Relaxed structures from a DFT study of these cases:
- Si2H6 adsorbed on amorphous Si2N2O with 1.7 NH2, 3.4 OH and 3.4 NH per nm²
- the reaction O-H* + Si2H6 → O-SiH2(SiH3)* + H2 on amorphous Si2N2O with 1.7 NH2, 3.4 OH and 3.4 NH per nm²
- the reaction N-H* + Si2H6 → N-SiH2(SiH3)* + H2 on amorphous Si2N2O with 1.7 NH2, 3.4 OH and 3.4 NH per nm²
- the reaction O-H* + Si2H6 → O-SiH3* + SiH4 on amorphous Si2N2O with 1.7 NH2, 3.4 OH and 3.4 NH per nm²
- the reaction N-H* + Si2H6 → N-SiH3* + SiH4 on amorphous Si2N2O with 1.7 NH2, 3.4 OH and 3.4 NH per nm²

They can include metastable forms and reference structures, such as a clean host or a free molecule. Learned potentials proposed many of the starting structures, and made any amorphous part.

A slab (H26N38O18Si36), relaxed in r2SCAN+rVV10 with the first 43 atoms held:
118
Lattice="10.922 0 0 0.0679 10.7905 0 0 0 30" pbc="T T F"
H 0.708 9.594 6
H 10.115 7.177 6.79
N 0.896 10.101 6.853
H 7.608 5.787 6.981
H 4.85 7.588 7.139
H 3.106 3.447 7.18
H 0.412 4.178 7.15
H 6.426 8.573 7.28
H 3.903 5.499 7.486
H 7.761 3.693 7.649
O 9.733 1.228 7.785
H 4.053 0.94 7.923
N 7.094 8.241 7.956
Si 10.594 10.637 7.956
N 2.712 3.195 8.079
Si 4.576 6.609 8.206
Si 7.427 6.565 8.23
Si 10.137 7.73 8.165
N 9.49 9.339 8.226
N 7.232 0.273 8.261
Si 1.631 9.395 8.302
H 3.095 9.39 8.338
N 7.762 3.068 8.436
Si 1.142 3.917 8.402
H 6.286 0.528 8.525
Si 8.35 1.5 8.583
N 0.922 7.84 8.628
Si 3.59 1.934 8.909
Si 7.85 9.495 8.861
N 6.018 6.035 9.082
N 8.939 6.819 9.06
N 0.775 10.541 9.269
N 3.588 7.161 9.469
O 0.424 2.97 9.571
N 1.164 5.246 9.554
Si 1.85 6.815 9.665
O 4.874 2.335 9.835
O 2.588 1.441 10.069
Si 8.107 3.356 10.133
N 8.503 1.684 10.304
N 9.365 4.446 10.44
Si 9.002 6.091 10.548
Si 0.161 4.258 10.594
Si 1.457 0.44 10.609
N 7.651 9.655 10.608
Si 6.162 5.466 10.729
N 6.687 3.829 10.953
Si 7.765 0.534 11.25
Si 3.833 7.175 11.188
Si 5.569 2.565 11.287
O 10.337 6.604 11.295
N 2.102 7.255 11.348
O 2.449 10.035 11.271
N 7.522 6.309 11.389
O 4.795 5.889 11.497
N 0.432 1.039 11.891
N 6.264 1.105 11.955
O 4.389 8.373 12.139
Si 1.806 8.78 12.068
N 0.134 9.108 12.072
O 4.601 3.359 12.302
N 0.419 4.016 12.325
Si 7.956 9.208 12.318
N 8.796 10.726 12.53
Si 10.421 7.642 12.553
Si 10.461 10.61 12.681
Si 0.834 2.414 12.874
Si 7.997 6.413 13.035
N 8.822 7.914 12.971
N 2.454 2.231 13.329
Si 5.93 0.187 13.444
N 6.629 9.337 13.412
Si 3.68 3.378 13.601
Si 10.742 5.076 13.705
N 0.36 6.747 13.708
N 2.312 8.68 13.719
Si 3.989 8.981 13.656
N 8.982 5.151 13.751
N 4.317 10.69 13.751
O 3.17 4.823 14.102
O 10.92 2.136 14.281
N 6.868 6.45 14.295
O 10.707 10.459 14.311
Si 3.251 1.129 14.413
O 6.62 1.033 14.67
Si 6.445 8.095 14.703
Si 1.378 7.674 14.778
N 4.356 2.434 14.894
O 6.752 3.735 14.878
N 4.774 8.212 14.949
Si 7.719 5.044 14.982
Si 0.338 0.85 15.227
N 0.594 4.577 15.154
Si 6.001 2.365 15.386
H 4.247 7.463 15.394
N 2.027 0.642 15.507
H 0.318 3.682 15.523
Si 2.237 5.007 15.461
H 10.754 9.053 15.566
N 2.352 6.673 15.783
O 0.526 8.482 15.919
O 7.374 8.455 16
H 2.298 10.638 16.105
H 7.358 9.375 16.28
H 3.354 3.374 16.402
O 10.443 0.909 16.629
N 8.339 5.197 16.554
H 9.272 5.595 16.575
O 2.792 4.111 16.699
H 2.209 6.911 16.758
N 6.119 2.109 17.064
H 0.027 1.117 17.417
H 7.004 1.798 17.438
H 5.983 5.382 17.636
H 5.693 2.766 17.7
Si 7.423 5.358 18.008
H 7.785 6.601 18.729
H 7.631 4.217 18.94

A slab (H26N38O18Si36), relaxed in r2SCAN+rVV10 with the first 43 atoms held:
118
Lattice="10.922 0 0 0.0679 10.7905 0 0 0 30" pbc="T T F"
H 0.708 9.594 6
H 10.115 7.177 6.79
N 0.896 10.101 6.853
H 7.608 5.787 6.981
H 4.85 7.588 7.139
H 3.106 3.447 7.18
H 0.412 4.178 7.15
H 6.426 8.573 7.28
H 3.903 5.499 7.486
H 7.761 3.693 7.649
O 9.733 1.228 7.785
H 4.053 0.94 7.923
N 7.094 8.241 7.956
Si 10.594 10.637 7.956
N 2.712 3.195 8.079
Si 4.576 6.609 8.206
Si 7.427 6.565 8.23
Si 10.137 7.73 8.165
N 9.49 9.339 8.226
N 7.232 0.273 8.261
Si 1.631 9.395 8.302
H 3.095 9.39 8.338
N 7.762 3.068 8.436
Si 1.142 3.917 8.402
H 6.286 0.528 8.525
Si 8.35 1.5 8.583
N 0.922 7.84 8.628
Si 3.59 1.934 8.909
Si 7.85 9.495 8.861
N 6.018 6.035 9.082
N 8.939 6.819 9.06
N 0.775 10.541 9.269
N 3.588 7.161 9.469
O 0.424 2.97 9.571
N 1.164 5.246 9.554
Si 1.85 6.815 9.665
O 4.874 2.335 9.835
O 2.588 1.441 10.069
Si 8.107 3.356 10.133
N 8.503 1.684 10.304
N 9.365 4.446 10.44
Si 9.002 6.091 10.548
Si 0.161 4.258 10.594
Si 1.457 0.441 10.61
N 7.65 9.659 10.609
Si 6.162 5.467 10.727
N 6.687 3.83 10.952
Si 3.832 7.176 11.188
Si 7.766 0.538 11.253
Si 5.568 2.569 11.287
O 10.335 6.603 11.297
N 2.101 7.253 11.348
O 2.447 10.033 11.271
N 7.522 6.31 11.385
O 4.796 5.892 11.497
N 0.434 1.04 11.894
N 6.268 1.113 11.964
O 4.385 8.373 12.143
Si 1.801 8.778 12.066
N 0.13 9.104 12.062
O 4.594 3.368 12.289
N 0.407 4.015 12.33
Si 7.957 9.209 12.315
N 8.797 10.726 12.532
Si 10.418 7.641 12.555
Si 10.464 10.608 12.676
Si 0.83 2.417 12.882
Si 7.996 6.409 13.028
N 8.817 7.913 12.972
N 2.454 2.242 13.335
Si 5.926 0.188 13.445
N 6.627 9.339 13.407
Si 3.683 3.388 13.595
Si 10.727 5.079 13.718
N 0.353 6.748 13.713
N 2.303 8.681 13.719
Si 3.978 8.988 13.656
N 4.313 10.695 13.742
N 8.966 5.156 13.766
O 3.18 4.832 14.101
O 10.922 2.123 14.292
N 6.839 6.455 14.267
O 10.721 10.444 14.301
Si 3.259 1.141 14.41
O 6.616 1.004 14.694
Si 6.431 8.099 14.683
Si 1.372 7.673 14.783
N 4.378 2.443 14.875
O 6.829 3.693 14.888
Si 7.675 5.082 14.996
N 4.767 8.231 14.955
N 0.604 4.566 15.146
Si 0.35 0.829 15.226
Si 6.017 2.356 15.39
H 4.24 7.485 15.406
N 2.041 0.648 15.508
H 0.336 3.668 15.515
Si 2.239 5.008 15.459
H 10.758 9.056 15.58
N 2.35 6.674 15.785
O 0.531 8.484 15.928
O 7.389 8.426 15.978
H 2.321 10.658 16.122
H 7.447 9.352 16.232
H 3.359 3.374 16.409
O 10.455 0.82 16.628
N 8.108 5.422 16.599
O 2.799 4.115 16.697
H 8.159 6.425 16.763
H 2.182 6.901 16.76
N 6.117 2.118 17.072
H 9.254 3.146 17.13
H 10.915 1.143 17.405
H 6.945 1.674 17.44
H 5.811 2.846 17.7
Si 8.873 4.425 17.778
H 10.081 5.091 18.326
H 7.978 4.106 18.924

A slab (H24N38O18Si35), relaxed in r2SCAN+rVV10 with the first 43 atoms held:
115
Lattice="10.922 0 0 0.0679 10.7905 0 0 0 30" pbc="T T F"
H 0.708 9.594 6
H 10.115 7.177 6.79
N 0.896 10.101 6.853
H 7.608 5.787 6.981
H 4.85 7.588 7.139
H 3.106 3.447 7.18
H 0.412 4.178 7.15
H 6.426 8.573 7.28
H 3.903 5.499 7.486
H 7.761 3.693 7.649
O 9.733 1.228 7.785
H 4.053 0.94 7.923
N 7.094 8.241 7.956
Si 10.594 10.637 7.956
N 2.712 3.195 8.079
Si 4.576 6.609 8.206
Si 7.427 6.565 8.23
Si 10.137 7.73 8.165
N 9.49 9.339 8.226
N 7.232 0.273 8.261
Si 1.631 9.395 8.302
H 3.095 9.39 8.338
N 7.762 3.068 8.436
Si 1.142 3.917 8.402
H 6.286 0.528 8.525
Si 8.35 1.5 8.583
N 0.922 7.84 8.628
Si 3.59 1.934 8.909
Si 7.85 9.495 8.861
N 6.018 6.035 9.082
N 8.939 6.819 9.06
N 0.775 10.541 9.269
N 3.588 7.161 9.469
O 0.424 2.97 9.571
N 1.164 5.246 9.554
Si 1.85 6.815 9.665
O 4.874 2.335 9.835
O 2.588 1.441 10.069
Si 8.107 3.356 10.133
N 8.503 1.684 10.304
N 9.365 4.446 10.44
Si 9.002 6.091 10.548
Si 0.161 4.258 10.594
Si 1.457 0.441 10.608
N 7.653 9.658 10.611
Si 6.164 5.468 10.731
N 6.686 3.829 10.953
Si 3.833 7.177 11.187
Si 7.765 0.537 11.254
Si 5.568 2.566 11.289
O 10.337 6.606 11.29
N 2.103 7.257 11.346
O 2.45 10.037 11.271
N 7.525 6.308 11.394
O 4.796 5.892 11.499
N 0.427 1.041 11.883
N 6.267 1.11 11.969
O 4.389 8.376 12.138
Si 1.804 8.782 12.065
N 0.133 9.107 12.067
O 4.594 3.36 12.296
N 0.418 4.02 12.322
Si 7.956 9.209 12.322
N 8.795 10.728 12.537
Si 10.425 7.64 12.551
Si 10.463 10.611 12.675
Si 0.824 2.418 12.867
Si 8.007 6.415 13.039
N 8.827 7.917 12.975
N 2.445 2.228 13.32
N 6.63 9.335 13.419
Si 5.928 0.184 13.454
Si 3.668 3.377 13.592
Si 10.747 5.072 13.715
N 0.368 6.742 13.701
N 2.308 8.683 13.716
Si 3.984 8.982 13.654
N 8.988 5.159 13.766
N 4.313 10.69 13.754
O 3.175 4.827 14.095
O 10.898 2.142 14.263
N 6.876 6.451 14.299
O 10.719 10.462 14.303
Si 3.239 1.129 14.408
O 6.61 1.018 14.702
Si 6.435 8.087 14.704
O 6.771 3.701 14.826
Si 1.378 7.672 14.775
N 4.346 2.431 14.883
N 4.766 8.211 14.947
Si 7.707 5.029 14.979
N 0.626 4.563 15.141
Si 0.335 0.87 15.22
Si 5.983 2.373 15.373
H 4.231 7.47 15.396
N 2.016 0.674 15.515
Si 2.252 5.013 15.462
H 10.78 9.077 15.522
H 0.276 3.757 15.633
N 2.361 6.681 15.78
O 0.512 8.477 15.904
O 7.343 8.457 16.021
H 2.284 10.736 16.191
H 3.302 3.352 16.418
H 7.152 9.322 16.395
H 9.556 0.792 16.622
N 8.271 5.077 16.568
O 10.504 0.94 16.655
O 2.839 4.153 16.711
H 2.206 6.917 16.755
H 8.82 5.866 16.876
N 6.073 2.203 17.068
H 7.698 4.709 17.311
H 6.949 2.036 17.537
H 5.451 2.735 17.657

A slab (H28N38O18Si37), relaxed in r2SCAN+rVV10 with the first 43 atoms held:
121
Lattice="10.922 0 0 0.0679 10.7905 0 0 0 30" pbc="T T F"
H 0.708 9.594 6
H 10.115 7.177 6.79
N 0.896 10.101 6.853
H 7.608 5.787 6.981
H 4.85 7.588 7.139
H 3.106 3.447 7.18
H 0.412 4.178 7.15
H 6.426 8.573 7.28
H 3.903 5.499 7.486
H 7.761 3.693 7.649
O 9.733 1.228 7.785
H 4.053 0.94 7.923
N 7.094 8.241 7.956
Si 10.594 10.637 7.956
N 2.712 3.195 8.079
Si 4.576 6.609 8.206
Si 7.427 6.565 8.23
Si 10.137 7.73 8.165
N 9.49 9.339 8.226
N 7.232 0.273 8.261
Si 1.631 9.395 8.302
H 3.095 9.39 8.338
N 7.762 3.068 8.436
Si 1.142 3.917 8.402
H 6.286 0.528 8.525
Si 8.35 1.5 8.583
N 0.922 7.84 8.628
Si 3.59 1.934 8.909
Si 7.85 9.495 8.861
N 6.018 6.035 9.082
N 8.939 6.819 9.06
N 0.775 10.541 9.269
N 3.588 7.161 9.469
O 0.424 2.97 9.571
N 1.164 5.246 9.554
Si 1.85 6.815 9.665
O 4.874 2.335 9.835
O 2.588 1.441 10.069
Si 8.107 3.356 10.133
N 8.503 1.684 10.304
N 9.365 4.446 10.44
Si 9.002 6.091 10.548
Si 0.161 4.258 10.594
Si 1.457 0.44 10.609
N 7.655 9.657 10.61
Si 6.163 5.466 10.73
N 6.687 3.828 10.954
Si 3.832 7.173 11.187
Si 7.767 0.536 11.253
Si 5.567 2.567 11.288
O 10.335 6.606 11.293
N 2.101 7.255 11.346
O 2.448 10.033 11.268
N 7.525 6.306 11.394
O 4.795 5.888 11.497
N 0.431 1.04 11.888
N 6.265 1.107 11.959
O 4.388 8.37 12.139
Si 1.804 8.78 12.066
N 0.133 9.108 12.075
O 4.599 3.358 12.304
N 0.42 4.019 12.323
Si 7.959 9.209 12.318
N 8.796 10.728 12.536
Si 10.424 7.639 12.555
Si 10.464 10.613 12.683
Si 0.831 2.417 12.871
Si 8.003 6.414 13.038
N 8.824 7.915 12.975
N 2.45 2.227 13.327
Si 5.917 0.181 13.438
N 6.627 9.336 13.408
Si 3.679 3.369 13.605
Si 10.754 5.072 13.716
N 0.367 6.741 13.704
N 2.307 8.68 13.717
Si 3.981 8.977 13.655
N 4.307 10.683 13.743
N 8.99 5.159 13.774
O 3.188 4.818 14.112
O 10.903 2.145 14.266
N 6.866 6.451 14.293
O 10.712 10.47 14.314
Si 3.244 1.123 14.412
O 6.597 1.012 14.687
Si 6.439 8.095 14.694
Si 1.377 7.672 14.778
N 4.365 2.412 14.883
O 6.765 3.736 14.857
N 4.77 8.211 14.946
Si 7.718 5.055 14.988
Si 0.337 0.875 15.231
N 0.622 4.569 15.152
Si 6.011 2.384 15.365
H 4.239 7.467 15.396
N 2.019 0.666 15.513
Si 2.256 5.011 15.472
H 10.779 9.081 15.528
H 0.312 3.717 15.592
N 2.36 6.682 15.78
O 0.508 8.475 15.906
O 7.371 8.462 15.99
H 7.405 9.395 16.222
H 2.29 10.745 16.206
H 3.384 3.41 16.489
N 8.301 5.133 16.582
H 9.579 0.89 16.699
O 10.536 0.969 16.675
O 2.823 4.162 16.732
H 9.101 5.737 16.724
H 2.217 6.92 16.756
H 4.884 0.096 17.133
N 6.224 2.29 17.058
H 7.632 5.304 17.32
H 6.886 2.941 17.457
H 8.456 10.222 17.941
Si 5.642 0.996 18.048
Si 7.508 10.634 19.014
H 4.71 1.459 19.111
H 7.094 9.423 19.766
H 8.181 0.754 19.927

A slab (H28N38O18Si37), relaxed in r2SCAN+rVV10 with the first 43 atoms held:
121
Lattice="10.922 0 0 0.0679 10.7905 0 0 0 30" pbc="T T F"
H 0.708 9.594 6
H 10.115 7.177 6.79
N 0.896 10.101 6.853
H 7.608 5.787 6.981
H 4.85 7.588 7.139
H 3.106 3.447 7.18
H 0.412 4.178 7.15
H 6.426 8.573 7.28
H 3.903 5.499 7.486
H 7.761 3.693 7.649
O 9.733 1.228 7.785
H 4.053 0.94 7.923
N 7.094 8.241 7.956
Si 10.594 10.637 7.956
N 2.712 3.195 8.079
Si 4.576 6.609 8.206
Si 7.427 6.565 8.23
Si 10.137 7.73 8.165
N 9.49 9.339 8.226
N 7.232 0.273 8.261
Si 1.631 9.395 8.302
H 3.095 9.39 8.338
N 7.762 3.068 8.436
Si 1.142 3.917 8.402
H 6.286 0.528 8.525
Si 8.35 1.5 8.583
N 0.922 7.84 8.628
Si 3.59 1.934 8.909
Si 7.85 9.495 8.861
N 6.018 6.035 9.082
N 8.939 6.819 9.06
N 0.775 10.541 9.269
N 3.588 7.161 9.469
O 0.424 2.97 9.571
N 1.164 5.246 9.554
Si 1.85 6.815 9.665
O 4.874 2.335 9.835
O 2.588 1.441 10.069
Si 8.107 3.356 10.133
N 8.503 1.684 10.304
N 9.365 4.446 10.44
Si 9.002 6.091 10.548
Si 0.161 4.258 10.594
Si 1.456 0.441 10.608
N 7.653 9.656 10.615
Si 6.16 5.466 10.728
N 6.687 3.829 10.954
Si 3.834 7.182 11.188
Si 7.766 0.536 11.255
Si 5.568 2.565 11.288
O 10.335 6.608 11.293
N 2.102 7.258 11.347
O 2.446 10.036 11.27
N 7.522 6.307 11.386
O 4.797 5.896 11.498
N 0.43 1.041 11.887
N 6.267 1.109 11.965
O 4.389 8.382 12.137
Si 1.801 8.782 12.067
N 0.13 9.109 12.079
O 4.6 3.372 12.292
N 0.42 4.02 12.323
Si 7.956 9.212 12.332
N 8.797 10.73 12.539
Si 10.419 7.64 12.555
Si 10.464 10.616 12.686
Si 0.834 2.417 12.867
Si 7.993 6.407 13.029
N 8.818 7.91 12.978
N 2.455 2.233 13.318
N 6.638 9.344 13.441
Si 5.93 0.194 13.459
Si 3.678 3.384 13.592
Si 10.75 5.073 13.708
N 0.363 6.742 13.702
N 2.306 8.687 13.718
Si 3.983 8.987 13.656
N 8.983 5.153 13.762
N 4.316 10.694 13.753
O 3.17 4.829 14.097
O 10.912 2.152 14.267
N 6.858 6.441 14.282
O 10.724 10.477 14.315
Si 3.254 1.14 14.412
O 6.612 1.054 14.684
Si 6.435 8.092 14.714
Si 1.372 7.679 14.775
N 4.371 2.442 14.869
N 4.765 8.208 14.94
Si 7.736 5.088 15.011
O 6.784 3.767 15.059
Si 0.343 0.882 15.236
N 0.606 4.578 15.158
Si 6.001 2.376 15.418
H 4.228 7.475 15.399
N 2.029 0.693 15.517
H 0.336 3.686 15.543
Si 2.248 5.019 15.464
H 10.782 9.101 15.509
N 2.349 6.686 15.782
O 0.485 8.472 15.895
O 7.315 8.471 16.04
H 2.243 0.013 16.237
H 7.783 7.719 16.43
H 3.349 3.388 16.456
N 8.373 5.43 16.556
H 9.364 5.633 16.601
H 9.617 0.734 16.742
O 10.544 0.982 16.677
O 2.825 4.161 16.715
H 2.211 6.925 16.757
H 5.028 10.585 16.826
N 6.133 2.102 17.098
H 8.09 4.895 17.362
H 6.179 2.908 17.704
Si 5.68 0.598 17.85
H 8.717 10.159 17.777
Si 7.571 10.202 18.719
H 4.733 0.877 18.967
H 7.198 8.811 19.085
H 7.971 0.1 19.955

A slab (H28N38O18Si37), relaxed in r2SCAN+rVV10 with the first 43 atoms held:
121
Lattice="10.922 0 0 0.0679 10.7905 0 0 0 30" pbc="T T F"
H 0.708 9.594 6
H 10.115 7.177 6.79
N 0.896 10.101 6.853
H 7.609 5.787 6.981
H 4.85 7.588 7.139
H 3.106 3.447 7.18
H 0.412 4.178 7.151
H 6.426 8.573 7.281
H 3.903 5.499 7.486
H 7.761 3.693 7.649
O 9.733 1.228 7.785
H 4.053 0.94 7.923
N 7.094 8.241 7.956
Si 10.594 10.637 7.956
N 2.712 3.195 8.079
Si 4.576 6.609 8.206
Si 7.427 6.565 8.23
Si 10.137 7.73 8.165
N 9.49 9.339 8.226
N 7.232 0.273 8.261
Si 1.631 9.395 8.302
H 3.095 9.39 8.338
N 7.762 3.069 8.437
Si 1.142 3.917 8.402
H 6.286 0.528 8.525
Si 8.35 1.501 8.583
N 0.922 7.84 8.628
Si 3.59 1.934 8.909
Si 7.85 9.495 8.861
N 6.018 6.035 9.082
N 8.939 6.819 9.06
N 0.775 10.541 9.269
N 3.588 7.161 9.469
O 0.424 2.97 9.571
N 1.164 5.246 9.554
Si 1.85 6.815 9.665
O 4.874 2.335 9.835
O 2.588 1.441 10.069
Si 8.107 3.356 10.133
N 8.503 1.684 10.305
N 9.365 4.446 10.44
Si 9.002 6.091 10.548
Si 0.161 4.258 10.594
Si 1.458 0.44 10.608
N 7.652 9.658 10.611
Si 6.163 5.466 10.73
N 6.686 3.828 10.955
Si 3.832 7.174 11.189
Si 7.765 0.537 11.255
Si 5.566 2.566 11.29
O 10.337 6.609 11.287
N 2.102 7.257 11.347
O 2.451 10.035 11.272
N 7.523 6.31 11.39
O 4.796 5.889 11.498
N 0.431 1.04 11.885
N 6.264 1.107 11.969
Si 1.807 8.781 12.069
N 0.136 9.109 12.077
O 4.387 8.367 12.15
O 4.591 3.36 12.295
N 0.42 4.02 12.32
Si 7.961 9.209 12.319
N 8.796 10.728 12.536
Si 10.427 7.638 12.551
Si 10.464 10.614 12.681
Si 0.83 2.419 12.864
Si 8.008 6.416 13.032
N 8.829 7.917 12.974
N 2.448 2.226 13.327
N 6.633 9.331 13.415
Si 5.923 0.179 13.454
Si 3.677 3.371 13.601
Si 10.742 5.069 13.713
N 0.366 6.736 13.7
N 2.305 8.677 13.722
Si 3.979 8.974 13.666
N 8.981 5.156 13.758
N 4.309 10.68 13.76
O 3.18 4.819 14.106
O 10.894 2.151 14.255
N 6.878 6.464 14.293
O 10.716 10.476 14.312
Si 3.241 1.126 14.415
O 6.604 1.005 14.701
Si 6.439 8.102 14.697
O 6.736 3.734 14.811
Si 1.37 7.666 14.777
N 4.363 2.417 14.88
Si 7.691 5.046 14.976
N 4.77 8.207 14.962
N 0.614 4.565 15.148
Si 0.327 0.889 15.227
Si 6.017 2.376 15.362
H 4.245 7.444 15.388
N 2.009 0.679 15.519
Si 2.247 5.008 15.466
H 10.804 9.118 15.481
H 0.307 3.712 15.586
N 2.348 6.677 15.784
O 0.486 8.479 15.888
O 7.333 8.532 15.993
H 2.274 10.751 16.208
H 3.339 3.371 16.446
H 9.54 0.965 16.649
N 8.151 5.139 16.597
O 10.501 0.996 16.659
O 2.824 4.148 16.718
H 2.212 6.915 16.761
H 8.916 5.733 16.878
N 6.35 2.276 17.034
H 8.1 4.303 17.161
H 6.244 1.376 17.481
H 6.005 3.005 17.642
Si 7.151 8.683 17.611
H 6.632 10.048 17.93
H 6.142 7.718 18.125
H 9.85 7.117 18.371
H 10.131 9.519 18.431
Si 9.196 8.405 18.72
H 8.902 8.393 20.179

A slab (H28N38O18Si37), relaxed in r2SCAN+rVV10 with the first 43 atoms held:
121
Lattice="10.922 0 0 0.0679 10.7905 0 0 0 30" pbc="T T F"
H 0.708 9.594 6
H 10.115 7.177 6.79
N 0.896 10.101 6.853
H 7.608 5.787 6.981
H 4.85 7.588 7.139
H 3.106 3.447 7.18
H 0.412 4.178 7.15
H 6.426 8.573 7.28
H 3.903 5.499 7.486
H 7.761 3.693 7.649
O 9.733 1.228 7.785
H 4.053 0.94 7.923
N 7.094 8.241 7.956
Si 10.594 10.637 7.956
N 2.712 3.195 8.079
Si 4.576 6.609 8.206
Si 7.427 6.565 8.23
Si 10.137 7.73 8.165
N 9.49 9.339 8.226
N 7.232 0.273 8.261
Si 1.631 9.395 8.302
H 3.095 9.39 8.338
N 7.762 3.068 8.437
Si 1.142 3.917 8.402
H 6.286 0.528 8.525
Si 8.35 1.5 8.583
N 0.922 7.84 8.628
Si 3.59 1.934 8.909
Si 7.85 9.495 8.861
N 6.018 6.035 9.082
N 8.939 6.819 9.06
N 0.775 10.541 9.269
N 3.588 7.161 9.469
O 0.424 2.97 9.571
N 1.164 5.246 9.554
Si 1.85 6.815 9.665
O 4.874 2.335 9.835
O 2.588 1.441 10.069
Si 8.107 3.356 10.133
N 8.503 1.684 10.305
N 9.365 4.446 10.44
Si 9.002 6.091 10.548
Si 0.161 4.258 10.594
Si 1.457 0.441 10.609
N 7.652 9.66 10.611
Si 6.163 5.467 10.729
N 6.687 3.829 10.954
Si 3.832 7.175 11.188
Si 7.765 0.539 11.258
Si 5.566 2.567 11.289
O 10.337 6.609 11.289
N 2.101 7.257 11.347
O 2.45 10.036 11.271
N 7.524 6.311 11.39
O 4.797 5.892 11.499
N 0.429 1.04 11.886
N 6.266 1.111 11.975
O 4.385 8.37 12.146
Si 1.805 8.781 12.067
N 0.134 9.109 12.073
O 4.588 3.364 12.289
N 0.418 4.019 12.321
Si 7.959 9.209 12.318
N 8.796 10.728 12.538
Si 10.426 7.639 12.551
Si 10.464 10.613 12.683
Si 0.828 2.418 12.867
Si 8.009 6.416 13.031
N 8.828 7.918 12.974
N 2.448 2.228 13.324
N 6.629 9.331 13.411
Si 5.921 0.179 13.455
Si 3.677 3.372 13.596
Si 10.743 5.07 13.713
N 0.364 6.739 13.702
N 2.303 8.679 13.721
Si 3.977 8.977 13.661
N 8.982 5.157 13.757
N 4.308 10.681 13.755
O 3.181 4.821 14.102
O 10.898 2.146 14.262
N 6.878 6.462 14.29
O 10.718 10.469 14.312
Si 3.242 1.128 14.411
O 6.596 0.995 14.717
Si 6.433 8.096 14.69
O 6.748 3.727 14.8
Si 1.371 7.669 14.779
N 4.367 2.418 14.872
Si 7.691 5.046 14.973
N 4.766 8.205 14.954
N 0.617 4.565 15.146
Si 0.331 0.879 15.231
Si 6.018 2.38 15.361
H 4.237 7.447 15.383
N 2.015 0.676 15.515
Si 2.25 5.009 15.463
H 10.792 9.099 15.513
H 0.314 3.707 15.578
N 2.354 6.677 15.781
O 0.497 8.473 15.902
O 7.325 8.512 15.991
H 2.283 10.748 16.203
H 3.343 3.373 16.448
N 8.136 5.15 16.6
H 9.564 0.867 16.691
O 10.52 0.976 16.669
O 2.827 4.15 16.715
H 2.212 6.913 16.757
H 8.873 5.781 16.878
N 6.341 2.317 17.036
H 8.145 4.303 17.15
Si 7.17 9.251 17.437
H 6.177 1.443 17.516
H 5.905 10.043 17.5
H 6.035 3.089 17.612
H 8.291 10.217 17.607
H 6.073 6.716 19.016
H 8.471 6.954 19.245
Si 7.182 7.69 19.181
H 6.993 8.411 20.468

A slab (H24N38O18Si35), relaxed in r2SCAN+rVV10 with the first 43 atoms held:
115
Lattice="10.922 0 0 0.0679 10.7905 0 0 0 30" pbc="T T F"
H 0.708 9.594 6
H 10.115 7.177 6.79
N 0.896 10.101 6.853
H 7.608 5.787 6.981
H 4.85 7.588 7.139
H 3.106 3.447 7.18
H 0.412 4.178 7.15
H 6.426 8.573 7.28
H 3.903 5.499 7.486
H 7.761 3.693 7.649
O 9.733 1.228 7.785
H 4.053 0.94 7.923
N 7.094 8.241 7.956
Si 10.594 10.637 7.956
N 2.712 3.195 8.079
Si 4.576 6.609 8.206
Si 7.427 6.565 8.23
Si 10.137 7.73 8.165
N 9.49 9.339 8.226
N 7.232 0.273 8.261
Si 1.631 9.395 8.302
H 3.095 9.39 8.338
N 7.762 3.068 8.436
Si 1.142 3.917 8.402
H 6.286 0.528 8.525
Si 8.35 1.5 8.583
N 0.922 7.84 8.628
Si 3.59 1.934 8.909
Si 7.85 9.495 8.861
N 6.018 6.035 9.082
N 8.939 6.819 9.06
N 0.775 10.541 9.269
N 3.588 7.161 9.469
O 0.424 2.97 9.571
N 1.164 5.246 9.554
Si 1.85 6.815 9.665
O 4.874 2.335 9.835
O 2.588 1.441 10.069
Si 8.107 3.356 10.133
N 8.503 1.684 10.304
N 9.365 4.446 10.44
Si 9.002 6.091 10.548
Si 0.161 4.258 10.594
Si 1.457 0.44 10.609
N 7.651 9.655 10.612
Si 6.162 5.466 10.728
N 6.687 3.828 10.953
Si 3.834 7.176 11.187
Si 7.765 0.535 11.251
Si 5.569 2.563 11.288
O 10.337 6.606 11.292
N 2.103 7.256 11.348
O 2.45 10.036 11.271
N 7.522 6.311 11.386
O 4.795 5.889 11.497
N 0.431 1.04 11.89
N 6.266 1.104 11.959
O 4.392 8.374 12.137
Si 1.807 8.781 12.067
N 0.136 9.109 12.074
O 4.602 3.359 12.302
N 0.418 4.017 12.325
Si 7.956 9.213 12.326
Si 10.422 7.643 12.55
N 8.797 10.73 12.531
Si 10.461 10.612 12.683
Si 0.834 2.415 12.871
Si 7.997 6.42 13.028
N 8.824 7.917 12.971
N 2.454 2.232 13.326
N 6.637 9.339 13.432
Si 5.933 0.187 13.454
Si 3.68 3.378 13.6
Si 10.738 5.077 13.704
N 8.979 5.157 13.746
N 0.359 6.746 13.706
N 2.313 8.68 13.718
Si 3.991 8.98 13.654
N 4.318 10.689 13.749
O 3.169 4.823 14.1
O 10.921 2.14 14.279
N 6.869 6.455 14.288
O 10.71 10.463 14.312
Si 3.251 1.128 14.406
O 6.613 1.041 14.676
Si 6.445 8.101 14.718
O 6.713 3.754 14.85
Si 1.376 7.674 14.775
N 4.352 2.433 14.895
N 4.771 8.211 14.947
Si 7.699 5.043 14.964
Si 0.339 0.855 15.228
N 0.591 4.576 15.154
Si 6.006 2.376 15.379
H 4.243 7.464 15.393
N 2.029 0.636 15.5
H 0.325 3.67 15.505
Si 2.233 5.006 15.458
H 10.767 9.077 15.548
N 2.345 6.672 15.783
O 0.517 8.483 15.911
O 7.329 8.516 16.029
H 2.292 10.613 16.075
H 3.354 3.372 16.379
H 7.738 7.776 16.491
O 10.46 0.929 16.635
N 8.252 5.2 16.563
O 2.797 4.107 16.692
H 9.216 5.472 16.698
H 2.198 6.909 16.758
N 6.28 2.225 17.052
H 7.99 4.471 17.213
H 0.056 1.116 17.42
H 6.57 1.325 17.401
H 5.714 2.715 17.726
